Relaxed point defects in Sc6Ta4Ti6C15 (Im-3m)

Each is one defect in a periodic cell, named by the atoms that it adds and removes. Nearby atoms may have rearranged, and its site needn't be the most stable one. Unless it was free, the lattice is the bulk crystal's, which may come from another functional.

One interstitial H atom (C30HSc12Ta8Ti12, net moment 0.6 μB), relaxed in r2SCAN with the lattice free:
63
Lattice="-8.9275 0 0 0 -8.9275 0 -8.9275 -8.9275 8.9275" pbc="T T T"
C -6.67 -6.671 0.004
Ti -4.479 -6.709 0.004
C -2.288 -6.671 0.004
Sc -0.015 -6.618 0.004
Ti -6.708 -4.48 0.004
C -4.479 -4.48 0.004
Ti -2.25 -4.48 0.004
C -0.015 -4.48 0.004
C -6.67 -2.289 0.004
Ti -4.479 -2.252 0.004
C -2.288 -2.289 0.004
Sc -0.015 -2.342 0.004
Sc -6.617 -0.016 0.004
C -4.479 -0.016 0.004
Sc -2.341 -0.016 0.004
Sc -4.479 -4.48 2.149
Ti -4.479 -8.944 2.239
C -4.479 -6.75 2.197
Ta -6.711 -6.712 2.236
Ta -2.247 -6.712 2.236
Ti -8.943 -4.48 2.239
C -6.749 -4.48 2.197
C -2.209 -4.48 2.197
Ta -6.711 -2.248 2.236
C -4.479 -2.21 2.197
Ta -2.247 -2.248 2.236
Sc -8.943 -8.944 2.33
C -6.67 -8.944 2.276
C -2.288 -8.944 2.276
C -8.943 -6.671 2.276
C -8.943 -2.289 2.276
Ti -8.943 -11.179 4.468
C -11.136 -11.137 4.468
C -6.749 -11.137 4.468
Sc -4.479 -11.089 4.468
Ti -11.178 -8.944 4.468
C -8.943 -8.944 4.468
Ti -6.708 -8.944 4.468
C -4.479 -8.944 4.468
C -11.136 -6.75 4.468
C -6.749 -6.75 4.468
Sc -4.479 -6.799 4.468
Ti -8.943 -6.709 4.468
Sc -11.088 -4.48 4.468
C -8.943 -4.48 4.468
Sc -6.798 -4.48 4.468
H -4.479 -4.48 4.468
Sc -8.943 -8.944 6.605
C -11.136 -13.408 6.738
Ti -8.943 -13.408 6.696
C -6.749 -13.408 6.738
Ta -11.175 -11.176 6.699
C -8.943 -11.216 6.659
Ta -6.711 -11.176 6.699
C -13.407 -11.137 6.738
Ti -13.407 -8.944 6.696
C -11.215 -8.944 6.659
C -6.67 -8.944 6.659
C -13.407 -6.75 6.738
Ta -11.175 -6.712 6.699
C -8.943 -6.671 6.659
Ta -6.711 -6.712 6.699
Sc -13.407 -13.408 6.786
